Relaxed surfaces of RhTe (P63/mmc)

Miller indices refer to the conventional cell with roughly a = 4.0 Å, c = 5.7 Å. A slab's termination, or an adsorbate's site, needn't be the most stable one. Unless it was free, the lattice is the bulk crystal's, which may come from another functional.

A (10-10) slab with OH added as an adsorbate (HORh12Te12), relaxed in RPBE with the first 16 atoms held:
26
Lattice="4.0883 5.7409 0 -4.0883 5.7409 0 0 0 23.7816" pbc="T T F"
Te 0 4.306 6.042
Te 0 10.047 6.042
Rh -2.044 2.899 7.269
Rh 2.044 2.899 7.269
Rh -2.044 5.712 7.269
Rh 2.044 5.712 7.269
Te 0 1.435 8.243
Te 0 7.176 8.243
Te -2.044 4.306 9.514
Te 2.044 4.306 9.514
Rh 0 0 10.641
Rh 0 2.87 10.641
Rh 0 5.741 10.641
Rh 0 8.611 10.641
Te -2.044 7.176 11.767
Te 2.044 7.176 11.767
Te 0.043 4.306 12.985
Te -0.036 10.047 12.982
Rh 2.052 5.768 14.007
Rh -2.036 8.585 14.007
Rh -2.051 5.76 14.057
Rh 2.038 8.592 14.056
Te 0.006 1.439 15.243
Te 0.006 7.173 15.245
O -1.965 4.305 15.684
H -2.831 4.309 16.13

A (10-10) slab with OH added as an adsorbate (HORh12Te12), relaxed in RPBE with the first 16 atoms held:
26
Lattice="4.0883 5.7409 0 -4.0883 5.7409 0 0 0 23.7816" pbc="T T F"
Te 0 4.306 6.042
Te 0 10.047 6.042
Rh -2.044 2.899 7.269
Rh 2.044 2.899 7.269
Rh -2.044 5.712 7.269
Rh 2.044 5.712 7.269
Te 0 1.435 8.243
Te 0 7.176 8.243
Te -2.044 4.306 9.514
Te 2.044 4.306 9.514
Rh 0 0 10.641
Rh 0 2.87 10.641
Rh 0 5.741 10.641
Rh 0 8.611 10.641
Te -2.044 7.176 11.767
Te 2.044 7.176 11.767
Te -0.023 4.142 13.043
Te 0.023 9.882 13.043
Rh -2.044 5.611 13.942
Rh 2.044 5.607 13.875
Rh 2.044 8.411 14.085
Rh -2.044 8.425 14.174
Te -0.067 1.176 15.243
Te 0.067 6.917 15.243
O 2.044 3.154 16.201
H 2.044 4.123 16.294
